Relaxed point defects in Nb2MoO8 (P1)

Each is one defect in a periodic cell, named by the atoms that it adds and removes. Nearby atoms may have rearranged, and its site needn't be the most stable one. Unless it was free, the lattice is the bulk crystal's, which may come from another functional.

O in place of one Nb atom (Mo8Nb15O65, charge -1), loosely relaxed in r2SCAN:
88
Lattice="-7.735 -7.9595 -0.0008 -5.7825 0.0734 10.0893 -11.5527 3.9882 -0.0012" pbc="T T T"
O -11.49 -5.859 0.02
Nb -7.699 -4.066 0.003
O -7.769 -1.779 0.029
Nb -7.7 0.004 0.006
O -7.582 2.154 0.036
O -7.625 -5.801 0.064
Nb -15.427 -3.996 0.057
O -9.647 -3.781 0.463
O -13.432 -3.74 0.513
O -5.744 -3.679 0.493
O -5.733 0.164 0.463
O -1.824 0.193 0.531
O -13.442 0.262 0.46
O -9.642 0.37 0.469
O -17.252 -3.818 0.585
O -3.811 0.272 2.074
O -11.538 0.438 2.07
O -15.333 -3.655 2.184
O -11.539 -3.719 2.151
O -7.696 -3.672 2.154
O -15.381 0.275 2.15
O -7.666 0.273 2.187
Nb -17.417 -3.436 2.509
O -17.335 -1.622 2.543
O -13.452 -5.646 2.627
Nb -9.644 -3.447 2.619
O -13.354 -1.619 2.637
O -9.675 -1.633 2.562
Nb -5.695 0.515 2.646
O -9.639 -5.636 2.654
O -19.296 -3.731 2.668
Nb -5.78 -3.477 2.658
Nb -13.466 -3.437 2.678
O -5.739 -1.664 2.72
Nb -13.48 0.534 2.662
Nb -9.602 0.561 2.653
O -13.525 2.338 2.665
Nb -9.628 -7.443 2.782
O -9.503 2.354 2.754
O -9.548 -3.642 4.529
O -17.089 -3.504 4.54
O -9.821 0.247 4.515
O -13.514 -3.682 4.574
O -17.315 0.234 4.561
O -13.443 0.322 4.557
O -5.499 0.375 4.563
O -21.545 -3.64 4.658
O -7.632 0.451 6.043
O -17.192 -5.571 6.249
O -19.192 -3.532 6.167
O -11.417 -3.571 6.308
Mo -16.994 -3.289 6.327
O -5.55 -1.647 6.25
Mo -9.33 0.681 6.285
O -13.379 -5.603 6.439
O -9.485 -5.592 6.401
O -7.573 -3.545 6.427
Mo -20.889 -3.317 6.41
Mo -13.133 -3.325 6.389
Mo -9.297 -3.325 6.362
O -13.251 -1.612 6.378
O -9.447 -1.62 6.364
O -15.293 0.375 6.381
O -11.45 0.469 6.439
Mo -17.005 0.641 6.365
Mo -5.508 0.645 6.409
Mo -13.169 0.662 6.393
O -13.344 2.367 6.377
O -15.28 -3.472 6.514
O -17.211 -1.582 6.528
O -11.583 -7.537 6.802
O -6.479 0.096 8.015
O -9.499 0.346 8.121
O -17.442 -3.793 8.153
O -21.017 -3.68 8.212
O -13.361 -3.679 8.192
O -9.655 -3.67 8.179
O -13.498 0.315 8.201
O -17.279 0.572 8.285
O -5.781 -0.249 9.263
Nb -17.355 -3.978 10.025
O -17.273 -1.764 9.983
O -9.524 -1.743 10.046
O -6.728 -0.821 10.038
Nb -9.606 0.056 10.025
O -21.148 -1.731 10.081
Nb -17.326 -0.002 10.084
Nb -21.195 0.068 10.064

O in place of one Nb atom (Mo8Nb15O65, charge -3), loosely relaxed in r2SCAN:
88
Lattice="-7.735 -7.9595 -0.0008 -5.7825 0.0734 10.0893 -11.5527 3.9882 -0.0012" pbc="T T T"
Nb -7.758 -4.033 0.012
Nb -3.891 -3.915 0.001
O -3.871 -1.768 0.003
O -15.404 -1.731 0.007
O -7.787 -1.739 0.038
Nb -7.693 0.048 0.028
Nb -3.784 0.056 0.073
O -17.282 -3.664 0.527
O -13.506 -3.658 0.51
O -9.706 -3.723 0.461
O -5.804 -3.694 0.501
O -5.8 0.247 0.53
O -13.5 0.291 0.525
O -9.663 0.357 0.486
O -2 0.292 0.641
O -11.579 0.376 2.143
O -15.383 -3.67 2.162
O -11.606 -3.654 2.154
O -7.763 -3.684 2.153
O -15.439 0.345 2.178
O -7.734 0.317 2.192
O -3.928 0.267 2.22
Nb -17.437 -3.413 2.447
Nb -9.632 -7.394 2.6
O -13.523 -5.605 2.637
Nb -9.706 -3.423 2.62
O -17.365 -1.599 2.578
O -9.696 -1.609 2.596
O -9.718 -5.578 2.677
O -19.304 -3.665 2.696
Nb -13.534 -3.435 2.683
Nb -5.836 -3.447 2.654
O -13.502 -1.615 2.728
O -5.877 -1.635 2.716
Nb -5.785 0.548 2.726
Nb -13.509 0.563 2.672
Nb -9.648 0.573 2.682
O -13.54 2.362 2.706
O -9.618 2.374 2.662
O -17.045 -3.619 4.485
O -9.604 -3.586 4.532
O -17.343 0.27 4.532
O -13.509 -3.75 4.592
O -21.447 -3.637 4.602
O -13.393 0.345 4.568
O -9.624 0.319 4.561
O -5.629 0.407 4.62
O -19.144 -3.466 6.129
O -17.191 -5.579 6.348
O -9.504 -5.557 6.333
O -11.431 -3.549 6.344
Mo -20.868 -3.285 6.301
Mo -16.97 -3.327 6.25
O -5.66 -1.653 6.28
O -17.079 -1.608 6.299
O -13.305 -1.619 6.331
O -15.241 0.511 6.305
O -7.568 0.455 6.348
O -7.586 -3.586 6.385
Mo -13.155 -3.329 6.393
Mo -9.295 -3.324 6.366
O -9.406 -1.607 6.39
O -11.396 0.377 6.417
Mo -16.97 0.63 6.35
Mo -13.104 0.669 6.398
Mo -9.283 0.669 6.414
O -13.176 2.379 6.387
O -15.263 -3.583 6.497
Mo -5.43 0.568 6.509
O -11.46 -7.657 6.607
O -13.312 -5.677 6.622
O -17.442 -3.651 8.128
O -17.22 0.227 8.125
O -21.014 -3.601 8.165
O -13.386 -3.591 8.212
O -9.632 -3.648 8.189
O -13.47 0.322 8.188
O -9.543 0.358 8.206
O -5.882 0.024 8.296
O -16.726 2.878 8.88
O -17.626 2.241 9.739
Nb -17.421 -3.848 9.996
O -17.45 -5.668 10.074
O -13.533 -5.698 10.083
Nb -21.242 -3.853 10.066
O -17.381 -1.665 10.057
Nb -17.354 0.16 10.075
O -13.47 2.291 10.071

O in place of one Nb atom (Mo8Nb15O65, charge -5), loosely relaxed in r2SCAN:
88
Lattice="-7.735 -7.9595 -0.0008 -5.7825 0.0734 10.0893 -11.5527 3.9882 -0.0012" pbc="T T T"
Nb -7.724 -4.028 0.001
Nb -7.689 0.001 0.041
O -7.782 2.154 0.004
Nb -15.531 -3.989 0.059
O -3.938 -1.813 0.098
O -7.759 -5.822 0.177
O -11.599 -1.834 0.175
Nb -11.528 3.916 0.176
O -9.672 -3.732 0.42
O -2.026 0.228 0.445
O -13.457 -3.806 0.454
O -5.794 -3.77 0.49
O -13.526 0.247 0.477
O -9.66 0.174 0.47
O -5.804 0.325 0.465
O -15.39 -3.633 1.977
O -19.495 -4.024 2.089
O -7.771 -3.523 2.108
O -15.429 0.191 2.133
O -11.621 0.375 2.14
O -3.892 0.411 2.129
O -11.59 -3.862 2.153
O -7.73 0.232 2.189
O -9.617 2.344 2.315
O -5.759 -1.534 2.501
O -9.527 -5.679 2.577
Nb -13.588 -3.561 2.589
Nb -9.715 -3.467 2.601
O -13.436 -1.716 2.624
Nb -9.665 0.638 2.624
Nb -9.691 -7.477 2.691
Nb -5.819 -3.462 2.692
Nb -13.542 0.447 2.677
O -13.624 -5.65 2.809
O -17.672 -2.601 2.801
O -9.827 -1.678 2.769
Nb -5.767 0.414 2.797
O -13.703 2.253 2.774
O -17.503 -1.321 2.898
O -9.535 -3.818 4.502
O -21.377 -3.587 4.609
O -13.588 -3.554 4.598
O -13.422 0.205 4.593
O -9.665 0.618 4.557
O -17.24 0.774 4.607
O -16.789 -3.978 4.741
O -5.552 0.193 4.658
O -17.269 -1.541 5.984
O -19.075 -3.687 6.078
O -9.689 -1.653 6.128
O -7.578 0.133 6.219
O -13.539 -5.609 6.321
O -11.431 -3.808 6.264
Mo -9.337 -3.327 6.294
Mo -16.895 -3.24 6.251
O -13.474 2.363 6.325
Mo -20.743 -3.339 6.405
Mo -13.13 -3.344 6.352
O -7.596 -3.325 6.374
O -15.259 0.248 6.419
Mo -16.956 0.647 6.416
Mo -9.229 0.639 6.38
Mo -13.14 0.674 6.395
O -11.406 0.68 6.409
O -9.206 -5.6 6.465
O -12.966 -1.63 6.466
Mo -13.197 -7.289 6.561
O -11.468 -7.309 6.709
O -16.819 -5.65 6.684
O -15.179 -3.174 6.713
O -16.906 2.35 6.745
O -17.499 -3.49 8.144
O -9.583 0.065 8.132
O -13.269 -3.817 8.229
O -20.788 -3.742 8.171
O -9.655 -3.532 8.156
O -17.386 0.057 8.188
O -13.419 0.346 8.205
O -6.06 0.455 8.25
O -17.362 -5.743 9.832
Nb -17.399 -3.919 9.947
O -23.177 -3.652 9.946
O -21.197 -1.715 9.926
O -17.363 2.195 9.945
Nb -9.681 -3.898 10.043
O -13.482 -1.732 10.024
Nb -17.374 0.036 10.084
Nb -9.662 0.076 10.06

O in place of one Nb atom (Mo8Nb15O65, charge -7, atomic moments summing to 1.8 μB), loosely relaxed in r2SCAN:
88
Lattice="-7.735 -7.9595 -0.0008 -5.7825 0.0734 10.0893 -11.5527 3.9882 -0.0012" pbc="T T T"
Nb -7.667 -4.037 0.006
Nb -11.516 -0.048 0.017
Nb -7.639 -0.023 0.022
Nb -3.84 -0.024 0.011
O -7.671 2.149 0.072
O -7.692 -5.842 0.171
Nb -15.509 -4.003 0.161
O -11.517 -1.846 0.226
O -3.852 -1.836 0.161
Nb -11.503 3.924 0.21
O -13.429 -3.778 0.433
O -9.612 -3.75 0.42
O -5.742 -3.736 0.41
O -13.452 0.234 0.469
O -9.585 0.225 0.452
O -1.975 0.249 0.497
O -5.746 0.31 0.502
O -19.43 -3.966 2.144
O -15.32 -3.67 2.065
O -7.678 -3.604 2.134
O -11.531 -3.844 2.158
O -15.381 0.184 2.159
O -7.666 0.226 2.207
O -11.542 0.399 2.163
O -3.861 0.381 2.193
O -9.53 2.386 2.293
O -5.693 -1.584 2.431
O -9.505 -5.663 2.574
Nb -13.479 -3.48 2.596
Nb -9.637 -3.444 2.6
Nb -5.738 -3.403 2.636
O -17.513 -2.686 2.551
O -13.387 -1.657 2.554
Nb -9.597 0.673 2.612
Nb -9.657 -7.463 2.705
O -13.543 -5.651 2.742
O -9.704 -1.641 2.682
O -17.383 -1.426 2.744
Nb -13.466 0.496 2.661
O -13.648 2.304 2.71
Nb -5.761 0.485 2.773
O -9.479 -3.781 4.441
O -13.411 -3.606 4.505
O -13.4 0.215 4.511
O -9.648 0.629 4.502
O -17.198 0.698 4.498
O -21.394 -3.606 4.613
O -5.737 0.177 4.63
O -17.145 -3.994 4.682
O -17.185 -1.572 6.017
O -19.196 -3.464 6.208
Mo -16.985 -3.307 6.22
O -9.545 -1.64 6.197
O -13.491 -5.598 6.327
O -11.372 -3.608 6.305
O -7.571 -3.562 6.349
Mo -9.435 -3.338 6.308
O -7.763 0.401 6.304
O -13.414 2.388 6.335
Mo -13.192 -3.345 6.37
O -15.293 0.409 6.398
O -11.46 0.483 6.38
Mo -17.188 0.64 6.399
Mo -13.38 0.675 6.381
Mo -9.541 0.709 6.405
O -9.548 -5.588 6.495
O -15.224 -3.44 6.505
Mo -20.902 -3.321 6.459
O -13.229 -1.638 6.467
O -11.638 -7.497 6.648
Mo -5.643 0.646 6.559
O -17.258 -5.559 6.682
O -5.665 -1.647 6.67
O -13.271 -3.82 8.236
O -20.944 -3.737 8.209
O -9.502 -3.559 8.234
O -17.415 -3.448 8.179
O -9.603 0.094 8.225
O -17.253 0.049 8.251
O -13.379 0.337 8.262
O -6.107 0.451 8.288
O -17.318 -5.731 9.912
O -23.155 -3.718 9.928
Nb -17.348 -3.907 9.978
O -21.176 -1.76 10.02
O -17.369 2.204 9.992
O -13.456 -1.765 10.062
Nb -21.156 0.06 10.06

O in place of one Nb atom (Mo8Nb15O65, charge -2, atomic moments summing to 0.9 μB), loosely relaxed in r2SCAN:
88
Lattice="-7.735 -7.9595 -0.0008 -5.7825 0.0734 10.0893 -11.5527 3.9882 -0.0012" pbc="T T T"
O -7.709 -5.792 0.003
Nb -7.748 -4.054 0.004
O -11.542 -1.796 0.02
O -7.82 -1.75 0.032
O -15.388 -1.744 0.014
Nb -11.554 -0.02 0.002
Nb -7.697 0.033 0.015
Nb -3.756 0.028 0.068
O -9.702 -3.782 0.457
O -17.286 -3.707 0.53
O -13.495 -3.679 0.51
O -5.793 -3.692 0.5
O -5.792 0.204 0.535
O -13.469 0.3 0.481
O -9.67 0.386 0.464
O -1.986 0.299 0.643
O -7.752 -3.688 2.146
O -11.57 0.41 2.118
O -15.376 -3.666 2.159
O -11.601 -3.693 2.156
O -15.425 0.337 2.159
O -7.734 0.302 2.177
O -3.915 0.256 2.21
Nb -17.424 -3.421 2.458
Nb -9.623 -7.398 2.618
Nb -5.825 -3.46 2.641
Nb -9.7 -3.429 2.61
O -17.354 -1.604 2.589
O -9.714 -1.613 2.563
O -13.523 -5.625 2.658
O -9.702 -5.586 2.692
O -19.294 -3.681 2.689
Nb -13.526 -3.434 2.683
O -5.867 -1.65 2.734
O -13.457 -1.614 2.695
Nb -5.78 0.532 2.666
Nb -13.508 0.561 2.666
Nb -9.639 0.571 2.689
O -13.532 2.358 2.686
O -9.59 2.372 2.691
O -17.039 -3.588 4.505
O -9.587 -3.576 4.521
O -13.53 -3.725 4.592
O -21.474 -3.65 4.609
O -17.311 0.285 4.55
O -9.612 0.303 4.561
O -13.433 0.35 4.563
O -5.615 0.373 4.608
O -19.149 -3.471 6.121
O -17.181 -5.578 6.344
O -9.513 -5.566 6.318
O -11.431 -3.524 6.315
Mo -20.868 -3.292 6.302
Mo -16.974 -3.315 6.272
O -13.304 -1.596 6.339
O -7.558 0.465 6.343
O -7.586 -3.591 6.39
Mo -13.152 -3.304 6.389
Mo -9.297 -3.324 6.356
O -17.111 -1.594 6.367
O -9.398 -1.61 6.396
O -5.656 -1.65 6.356
O -11.396 0.408 6.391
O -15.267 0.494 6.359
Mo -16.992 0.627 6.355
Mo -5.443 0.609 6.426
Mo -13.108 0.67 6.39
Mo -9.282 0.673 6.413
O -13.211 2.378 6.385
O -15.268 -3.553 6.525
O -11.496 -7.635 6.644
O -13.294 -5.647 6.551
O -17.455 -3.678 8.146
O -9.651 -3.672 8.174
O -21.015 -3.607 8.163
O -13.361 -3.608 8.203
O -17.281 0.31 8.198
O -13.446 0.322 8.186
O -9.545 0.346 8.195
O -5.989 0.151 8.319
O -16.868 3.04 8.895
O -17.666 2.453 9.742
Nb -17.421 -3.921 10.006
O -17.471 -5.726 10.076
Nb -21.236 -3.864 10.065
Nb -9.666 -3.855 10.07
O -9.615 -1.719 10.08
O -13.449 2.28 10.072

O in place of one Nb atom (Mo8Nb15O65, charge -4, atomic moments summing to 0.8 μB), loosely relaxed in r2SCAN:
88
Lattice="-7.735 -7.9595 -0.0008 -5.7825 0.0734 10.0893 -11.5527 3.9882 -0.0012" pbc="T T T"
Nb -11.592 -0.018 0.008
Nb -7.698 -0.003 0.043
O -7.734 2.151 0.014
O -7.758 -5.82 0.148
Nb -15.519 -3.993 0.071
O -3.915 -1.817 0.102
O -11.579 -1.814 0.175
Nb -11.533 3.933 0.167
O -9.669 -3.738 0.436
O -2.019 0.244 0.449
O -13.465 -3.753 0.464
O -5.802 -3.751 0.478
O -13.529 0.228 0.497
O -9.654 0.215 0.487
O -5.805 0.283 0.491
O -15.377 -3.657 2.011
O -19.472 -3.959 2.104
O -7.746 -3.589 2.136
O -3.893 0.371 2.137
O -11.596 -3.811 2.161
O -15.457 0.196 2.159
O -7.714 0.241 2.208
O -11.616 0.395 2.154
O -9.591 2.376 2.371
O -5.764 -1.602 2.477
O -9.556 -5.663 2.584
Nb -13.581 -3.499 2.595
Nb -9.724 -3.465 2.611
O -17.559 -2.678 2.648
O -13.461 -1.671 2.642
Nb -9.655 0.662 2.632
Nb -9.685 -7.467 2.694
Nb -5.826 -3.424 2.666
O -9.763 -1.671 2.744
Nb -13.539 0.478 2.679
O -13.705 2.279 2.729
O -13.582 -5.654 2.782
O -17.48 -1.439 2.81
Nb -5.767 0.475 2.78
O -9.582 -3.809 4.509
O -21.357 -3.602 4.608
O -13.58 -3.593 4.579
O -5.55 0.173 4.628
O -13.43 0.256 4.587
O -9.681 0.606 4.565
O -17.267 0.707 4.584
O -16.842 -3.963 4.699
O -17.226 -1.546 6.005
O -19.081 -3.62 6.102
O -9.631 -1.646 6.148
Mo -16.912 -3.267 6.236
O -7.571 0.188 6.208
O -13.478 -5.624 6.315
O -11.438 -3.752 6.286
Mo -13.147 -3.341 6.348
Mo -9.334 -3.335 6.3
O -7.598 -3.403 6.357
Mo -20.768 -3.333 6.42
O -13.049 -1.62 6.431
O -15.253 0.299 6.409
Mo -16.963 0.622 6.411
O -11.405 0.618 6.417
Mo -9.234 0.646 6.384
Mo -13.135 0.674 6.404
O -13.416 2.371 6.354
Mo -13.192 -7.313 6.549
O -9.301 -5.595 6.473
O -11.46 -7.396 6.707
O -16.882 -5.63 6.679
O -15.183 -3.275 6.685
O -16.986 2.33 6.698
O -9.574 0.077 8.14
O -13.267 -3.79 8.226
O -20.794 -3.724 8.192
O -17.475 -3.492 8.16
O -9.633 -3.541 8.165
O -17.357 0.068 8.189
O -13.43 0.327 8.212
O -6.049 0.443 8.238
O -17.401 -5.735 9.882
O -23.175 -3.688 9.946
Nb -17.399 -3.907 9.957
Nb -9.686 -3.897 10.045
O -21.228 -1.716 9.975
O -17.405 2.206 9.955
Nb -13.514 -3.948 10.08
O -13.517 -1.738 10.053
Nb -9.657 0.074 10.068

O in place of one Nb atom (Mo8Nb15O65, charge +2, atomic moments summing to 0.9 μB), loosely relaxed in r2SCAN:
88
Lattice="-7.735 -7.9595 -0.0008 -5.7825 0.0734 10.0893 -11.5527 3.9882 -0.0012" pbc="T T T"
O -7.712 -5.919 0.012
O -15.311 -1.798 0.024
O -3.794 -1.84 0.007
Nb -11.595 -0.187 0.049
O -7.649 2.203 0.006
Nb -15.483 -3.775 0.076
O -9.631 -3.791 0.424
O -1.753 0.002 0.392
O -5.822 0.195 0.434
O -13.446 -3.88 0.529
O -5.799 -3.774 0.481
O -13.471 0.264 0.472
O -9.686 0.328 0.454
O -17.27 -3.78 0.593
O -3.804 0.227 2.015
O -11.541 -3.806 2.139
O -7.71 -3.707 2.129
O -11.552 0.324 2.123
O -7.689 0.257 2.119
O -15.35 -3.688 2.189
O -15.426 0.231 2.161
O -9.629 -5.697 2.583
O -19.312 -3.78 2.647
Nb -17.427 -3.489 2.609
Nb -9.655 -3.52 2.648
O -17.396 -1.67 2.614
O -13.386 -1.679 2.606
O -9.686 -1.706 2.564
O -5.784 -1.715 2.629
Nb -5.727 0.444 2.593
Nb -13.514 0.497 2.649
O -13.541 2.301 2.642
O -13.47 -5.725 2.664
Nb -13.462 -3.487 2.669
Nb -5.796 -3.534 2.727
Nb -9.601 0.488 2.666
O -9.571 2.284 2.731
Nb -9.641 -7.492 2.835
O -9.545 -3.725 4.54
O -9.476 0.184 4.548
O -5.538 0.245 4.535
O -13.522 0.256 4.544
O -13.526 -3.71 4.579
O -17.089 -3.585 4.581
O -17.322 0.335 4.626
O -21.505 -3.639 4.67
O -19.163 -3.536 6.212
O -17.07 -5.655 6.292
O -11.433 -3.625 6.312
O -11.398 0.443 6.262
Mo -9.242 0.609 6.343
Mo -5.469 0.579 6.306
Mo -13.109 0.65 6.315
O -13.265 2.349 6.341
O -13.373 -5.677 6.351
Mo -13.14 -3.351 6.363
Mo -9.298 -3.378 6.364
Mo -20.858 -3.332 6.446
Mo -16.97 -3.293 6.369
O -9.451 -1.679 6.369
O -13.241 -1.646 6.39
O -15.307 0.487 6.426
O -9.482 -5.618 6.456
O -7.586 -3.608 6.466
O -17.147 -1.585 6.506
O -5.66 -1.599 6.495
O -7.519 0.322 6.503
Mo -17.015 0.673 6.461
O -15.261 -3.508 6.561
O -11.539 -7.605 6.66
O -9.715 0.256 8.134
O -17.457 -3.823 8.166
O -13.344 -3.751 8.234
O -21.043 -3.714 8.235
O -9.7 -3.69 8.207
O -13.432 0.291 8.153
O -17.3 0.433 8.334
O -13.467 -7.458 8.58
O -13.947 -6.246 8.941
O -6.721 -0.708 9.902
Nb -17.372 -4.054 10.033
O -17.329 -1.874 10.045
Nb -9.774 0.047 10.01
Nb -13.574 0.433 10.014
O -17.16 -5.87 10.084
Nb -9.685 -3.854 10.064
Nb -13.519 -3.436 10.076
O -13.546 -1.628 10.078

O in place of one Mo atom (Mo7Nb16O65, charge +2, atomic moments summing to 1.6 μB), loosely relaxed in r2SCAN:
88
Lattice="-7.735 -7.9595 -0.0008 -5.7825 0.0734 10.0893 -11.5527 3.9882 -0.0012" pbc="T T T"
Nb -11.592 -3.937 0.011
Nb -7.751 -3.94 0.025
Nb -3.895 -3.949 0.011
O -15.47 -1.772 0.008
O -11.623 -1.777 0.033
Nb -7.761 0.062 0.001
O -7.781 -5.738 0.124
O -3.983 -1.788 0.13
O -7.832 2.242 0.11
O -17.402 -3.611 0.422
O -9.667 -3.715 0.544
O -2 0.208 0.473
O -13.511 0.287 0.481
O -5.845 0.334 0.52
O -13.527 -3.745 0.571
O -5.825 -3.744 0.566
O -9.688 0.237 0.551
O -19.342 -3.752 2.152
O -15.482 -3.59 2.202
O -7.741 -3.639 2.207
O -15.446 0.247 2.206
O -11.588 0.349 2.177
O -7.777 0.27 2.217
O -3.911 0.381 2.158
O -11.606 -3.773 2.256
Nb -17.422 -3.328 2.406
O -9.603 -5.73 2.588
O -13.465 -1.634 2.581
O -13.567 2.3 2.612
Nb -9.753 -7.707 2.698
O -13.647 -5.582 2.709
Nb -9.663 -3.877 2.726
Nb -13.527 -3.473 2.715
Nb -5.817 -3.402 2.709
O -9.748 -1.791 2.723
O -5.793 -1.607 2.668
Nb -9.694 0.005 2.718
Nb -13.521 0.399 2.704
Nb -5.851 0.565 2.701
O -9.643 2.369 2.708
O -17.472 -1.618 2.906
O -17.358 -4.894 3.839
O -21.331 -3.651 4.548
O -9.652 0.385 4.549
O -9.564 -3.756 4.589
O -13.534 -3.525 4.613
O -13.481 0.309 4.569
O -5.701 0.347 4.576
O -17.285 0.407 4.629
O -16.11 -2.03 5.708
O -16.337 -3.214 6.037
O -19.145 -3.132 6.05
O -13.033 -5.461 6.304
O -9.105 -1.652 6.293
O -7.585 0.815 6.333
O -12.971 2.415 6.301
Mo -13.135 -7.172 6.386
O -15.335 -3.958 6.38
O -7.504 -3.781 6.431
Mo -9.185 -3.346 6.411
Mo -20.783 -3.219 6.35
Mo -13.096 -3.207 6.433
O -11.385 -3.197 6.384
O -11.449 0.208 6.395
Mo -13.096 0.716 6.404
O -15.283 0.822 6.376
Mo -9.322 0.752 6.407
Mo -17.012 0.877 6.407
O -11.492 -7.649 6.512
O -9.692 -5.545 6.454
O -13.512 -1.548 6.504
O -5.86 -1.465 6.517
O -17.513 -5.609 6.553
O -17.208 0.164 8.134
O -13.603 -7.425 8.201
O -20.905 -3.706 8.182
O -13.477 -3.693 8.194
O -9.596 -3.575 8.226
O -9.587 0.166 8.184
O -13.48 0.475 8.218
O -17.439 -3.453 8.252
O -17.388 -5.671 9.923
O -17.341 2.286 9.946
Nb -21.172 -3.858 10.034
Nb -17.378 0.114 10.042
Nb -5.899 0.109 10.026
O -13.52 -1.672 10.068
Nb -9.719 0.079 10.062

O in place of one Mo atom (Mo7Nb16O65, charge -2), loosely relaxed in r2SCAN:
88
Lattice="-7.735 -7.9595 -0.0008 -5.7825 0.0734 10.0893 -11.5527 3.9882 -0.0012" pbc="T T T"
O -7.791 -5.784 0.039
O -7.741 2.175 0.029
O -3.926 -1.813 0.13
O -11.625 -1.819 0.195
O -17.391 -3.73 0.363
O -5.83 -3.76 0.504
O -9.678 -3.724 0.492
O -9.661 0.199 0.458
O -5.812 0.225 0.512
O -1.952 0.184 0.497
O -13.515 0.254 0.47
O -13.545 -3.759 0.552
O -19.323 -3.739 2.124
O -15.465 -3.652 2.131
O -7.746 -3.652 2.137
O -7.734 0.236 2.145
O -11.598 0.326 2.142
O -15.446 0.253 2.162
O -3.884 0.302 2.195
O -11.621 -3.735 2.303
O -9.641 2.32 2.444
O -9.644 -5.632 2.592
Nb -9.71 -3.457 2.638
Nb -9.656 0.533 2.646
Nb -9.676 -7.437 2.668
O -13.595 -5.653 2.714
Nb -13.554 -3.457 2.665
Nb -5.825 -3.52 2.679
O -5.809 -1.694 2.698
O -17.429 -1.611 2.744
O -13.508 -1.644 2.662
O -9.715 -1.644 2.67
Nb -13.529 0.522 2.653
Nb -5.804 0.494 2.689
O -13.541 2.326 2.65
Nb -17.392 -3.48 2.753
O -17.326 -3.862 4.459
O -9.529 -3.73 4.526
O -9.599 0.432 4.529
O -21.205 -3.63 4.554
O -13.6 -3.612 4.604
O -17.276 0.33 4.633
O -13.513 0.339 4.565
O -5.778 0.274 4.585
O -16.081 -1.791 6.077
O -9.119 -1.675 6.236
O -13.065 -5.537 6.317
Mo -9.217 -3.381 6.339
O -11.41 -3.267 6.303
O -19.167 -3.046 6.283
O -16.39 -2.994 6.286
O -11.433 0.18 6.333
O -12.936 2.405 6.323
O -11.519 -7.738 6.431
Mo -13.171 -7.253 6.395
O -9.788 -5.525 6.428
O -7.541 -3.841 6.411
Mo -13.135 -3.251 6.373
Mo -20.823 -3.202 6.374
O -13.47 -1.573 6.438
Mo -13.084 0.699 6.362
Mo -9.327 0.712 6.401
Mo -17.021 0.76 6.414
O -15.284 0.817 6.41
O -7.58 0.763 6.37
O -15.384 -3.816 6.453
O -5.915 -1.587 6.532
O -17.505 -5.654 6.562
O -17.238 0.028 8.131
O -21.066 -3.699 8.178
O -13.461 -3.709 8.161
O -9.624 -3.554 8.183
O -9.593 0.083 8.166
O -13.436 0.406 8.178
O -5.834 0.439 8.203
O -17.474 -3.568 8.295
O -17.362 2.217 9.922
O -17.398 -5.803 10.025
Nb -17.419 -3.93 9.988
O -21.233 -1.699 10.032
O -13.512 -1.725 10.007
Nb -21.242 -3.899 10.067
Nb -13.556 -3.913 10.086
Nb -9.688 -3.872 10.058
Nb -17.372 0.028 10.07
Nb -13.504 0.084 10.071
Nb -9.654 0.089 10.066
Nb -17.349 4.028 10.075

O in place of one Mo atom (Mo7Nb16O65, charge -4), loosely relaxed in r2SCAN:
88
Lattice="-7.735 -7.9595 -0.0008 -5.7825 0.0734 10.0893 -11.5527 3.9882 -0.0012" pbc="T T T"
Nb -15.378 -3.976 0.019
O -15.364 -1.799 0.032
O -7.687 -1.813 0.019
Nb -11.528 -0.04 0.043
Nb -7.708 -0.007 0.034
Nb -3.851 0.048 0.002
O -7.681 -5.827 0.059
O -3.818 -1.787 0.065
O -11.48 2.157 0.083
O -7.703 2.175 0.062
Nb -11.514 3.962 0.057
O -11.52 -1.842 0.171
O -9.568 -3.743 0.43
O -5.724 -3.739 0.435
O -13.458 -3.778 0.494
O -17.318 -3.734 0.513
O -1.886 0.192 0.528
O -13.441 0.262 0.52
O -5.779 0.3 0.473
O -9.609 0.269 0.574
O -7.656 -3.683 2.105
O -19.23 -3.691 2.243
O -15.376 -3.663 2.175
O -15.381 0.308 2.154
O -11.533 0.339 2.236
O -7.701 0.345 2.213
O -3.834 0.309 2.184
O -11.498 -3.707 2.252
O -5.777 -1.562 2.405
O -9.58 -5.621 2.605
Nb -13.397 -3.446 2.642
Nb -9.588 -3.422 2.591
Nb -5.753 -3.367 2.612
O -17.321 -1.579 2.553
O -13.435 -1.631 2.608
O -9.58 -1.615 2.592
Nb -9.639 -7.421 2.674
O -13.487 -5.616 2.654
Nb -17.285 -3.37 2.705
Nb -13.484 0.537 2.68
Nb -5.76 0.533 2.683
Nb -9.627 0.588 2.72
O -13.448 2.347 2.675
O -9.589 2.41 2.889
O -17.306 0.635 4.433
O -21.317 -3.655 4.536
O -13.356 -3.682 4.517
O -9.374 -3.675 4.464
O -9.74 0.187 4.548
O -5.772 0.228 4.544
O -13.595 0.263 4.539
O -17.045 -3.249 4.623
O -16.496 -1.99 5.18
O -17.496 -1.419 5.969
O -17.423 -5.719 6.314
O -19.247 -3.656 6.259
O -11.351 -3.632 6.282
Mo -9.612 -3.382 6.316
O -9.546 -1.666 6.348
O -11.526 -7.671 6.448
O -13.307 -5.722 6.361
O -9.467 -5.625 6.379
O -7.605 -3.572 6.441
Mo -20.879 -3.365 6.377
Mo -13.572 -3.417 6.386
O -13.534 -1.678 6.423
O -11.667 0.332 6.4
O -15.469 0.381 6.378
O -7.68 0.47 6.373
Mo -5.499 0.515 6.417
Mo -17.305 0.579 6.391
Mo -13.401 0.586 6.398
Mo -9.426 0.598 6.384
O -13.452 2.306 6.373
O -15.18 -3.812 6.511
O -5.759 -1.629 6.468
O -13.146 -3.756 8.216
O -21.151 -3.699 8.226
O -9.51 -3.679 8.215
O -17.339 -3.642 8.204
O -9.728 0.212 8.196
O -17.283 0.216 8.3
O -13.622 0.306 8.262
O -5.834 0.282 8.263
Nb -17.303 -3.905 9.917
O -17.259 -5.782 10.066
Nb -13.43 -3.945 10.058
Nb -21.143 0.094 10.059
